Relaxed surfaces of CsPt2Zn3 (Cmcm)

Miller indices refer to the conventional cell with roughly a = 11.6 Å, b = 8.2 Å, c = 5.7 Å. A slab's termination, or an adsorbate's site, needn't be the most stable one. Unless it was free, the lattice is the bulk crystal's, which may come from another functional.

A (100) slab with H added as an adsorbate (4 Cs, 1 H, 8 Pt and 12 Zn atoms), relaxed in RPBE with the first 16 atoms held:
25
Lattice="5.6888 0 0 0 8.1804 0 0 0 28.3698" pbc="T T F"
Cs 1.422 6.299 6.647
Zn 4.267 3.78 7.263
Pt 0.015 4.037 9.392
Pt 2.83 4.037 9.392
Zn 1.422 1.835 9.557
Zn 4.267 6.169 9.788
Zn 4.267 1.968 9.949
Zn 1.422 6.051 10.177
Pt 0.004 8.135 10.77
Pt 2.841 8.135 10.77
Cs 1.422 3.002 12.737
Zn 4.267 0.362 12.924
Zn 1.422 7.818 12.946
Cs 4.267 5.179 13.133
Pt 2.848 0.045 15.1
Pt 5.685 0.045 15.1
Zn 4.267 2.18 15.624
Zn 1.422 6.257 15.986
Zn 1.422 1.976 16.101
Zn 4.267 6.34 16.274
Pt 0.04 4.138 16.67
Pt 2.805 4.138 16.67
H 4.267 4.053 17.623
Zn 1.422 4.115 18.858
Cs 4.267 1.071 18.986

A (100) slab with H added as an adsorbate (4 Cs, 1 H, 8 Pt and 12 Zn atoms), relaxed in RPBE with the first 16 atoms held:
25
Lattice="5.6888 0 0 0 8.1804 0 0 0 28.3698" pbc="T T F"
Cs 1.422 6.299 6.647
Zn 4.267 3.78 7.263
Pt 0.015 4.037 9.392
Pt 2.83 4.037 9.392
Zn 1.422 1.835 9.557
Zn 4.267 6.169 9.788
Zn 4.267 1.968 9.949
Zn 1.422 6.051 10.177
Pt 0.004 8.135 10.77
Pt 2.841 8.135 10.77
Cs 1.422 3.002 12.737
Zn 4.267 0.362 12.924
Zn 1.422 7.818 12.946
Cs 4.267 5.179 13.133
Pt 2.848 0.045 15.1
Pt 5.685 0.045 15.1
Zn 4.267 2.126 15.632
Zn 1.422 6.263 16.037
Zn 1.422 2.013 16.102
Zn 4.267 6.387 16.351
Pt 2.896 4.153 16.51
Pt 5.637 4.153 16.51
Zn 1.423 4.56 18.487
Cs 4.266 2.174 19.252
H 1.423 4.391 20.079

A (100) slab (4 Cs, 8 Pt and 12 Zn atoms), relaxed in RPBE with the first 16 atoms held:
24
Lattice="5.6888 0 0 0 8.1804 0 0 0 28.3698" pbc="T T F"
Cs 1.422 6.299 6.647
Zn 4.267 3.78 7.263
Pt 0.015 4.037 9.392
Pt 2.83 4.037 9.392
Zn 1.422 1.835 9.557
Zn 4.267 6.169 9.788
Zn 4.267 1.968 9.949
Zn 1.422 6.051 10.177
Pt 0.004 8.135 10.77
Pt 2.841 8.135 10.77
Cs 1.422 3.002 12.737
Zn 4.267 0.362 12.924
Zn 1.422 7.818 12.946
Cs 4.267 5.179 13.133
Pt 2.848 0.045 15.1
Pt 5.685 0.045 15.1
Zn 4.267 2.134 15.685
Zn 1.422 6.211 15.912
Zn 1.422 2.015 16.073
Zn 4.267 6.344 16.31
Pt 2.86 4.144 16.48
Pt 5.674 4.144 16.48
Zn 1.422 4.458 18.603
Cs 4.267 1.939 19.228
